LiCd2GaSe2S2 (Fmm2)

LiCd2GaSe2S2 was built from LiCd2GaS4 (I-42m; itself a constructed crystal) by replacing 50% of the S by Se in an ordered pattern.

Structure relaxed by PBEsol in the program GPAW. Also run on that structure: the hybrid HSE06 (VASP). Relaxed separately: the machine-learned potential MACE-MPA-0.

Computing times, on virtual CPUs of a shared Intel Xeon server
Method | k-points | One run
PBEsol (GPAW) | 6×6×6 | 3.2 min on 2 CPUs
r2SCAN (GPAW) | 6×6×6 | 4.1 min on 8 CPUs
r2SCAN-L (VASP) | 6×6×6 | not given
B1WC (VASP) | 3×3×3 | not given
HSE06 (VASP) | 3×3×3 | not given
MACE-MPA-0 | n/a | under 1 s on 1 CPU
One run is the wall time to compute the 8-atom cell from scratch, at fixed geometry with those k-points, plus any analysis of its bands, orbitals and charges, which differs between methods.

The formation energy's elemental references include the S8 molecule.

The crystal is orthorhombic (Fmm2). Its primitive cell in POSCAR format:
LiCd2GaSe2S2
1.0
-2.9332 2.9332 5.5903
2.9332 -2.9332 5.5903
2.9188 2.9188 -5.5903
Li S Se Ga Cd
1 2 2 1 2
Direct
0.986 0.986 0
0.1514 0.6207 0
0.6207 0.1514 0
0.3688 0.3688 0.5079
0.8608 0.8608 0.4921
0.4984 0.4984 0
0.257 0.757 0.5
0.757 0.257 0.5

Band gap (eV): PBEsol gives 1.52, HSE06 gives 2.64
Formation energy (eV/atom): PBEsol gives −0.775, MACE-MPA-0 gives −0.805
Volume per atom (Å³): PBEsol gives 23.93, MACE-MPA-0 gives 25.22
Bulk modulus (GPa): PBEsol gives 48, MACE-MPA-0 gives 40
Harmonic-mean electron mass (m_e): PBEsol gives 0.167
Harmonic-mean hole mass (m_e): PBEsol gives 0.38

In PBEsol the gap is direct; the valence edge is mainly Se p and S p.

At 0 K, PBEsol finds no imaginary vibration at the zone centre. Its PBEsol energy of mixing from LiCd2GaS4 and LiCd2GaSe4 in the I-42m structure is +5 meV/atom.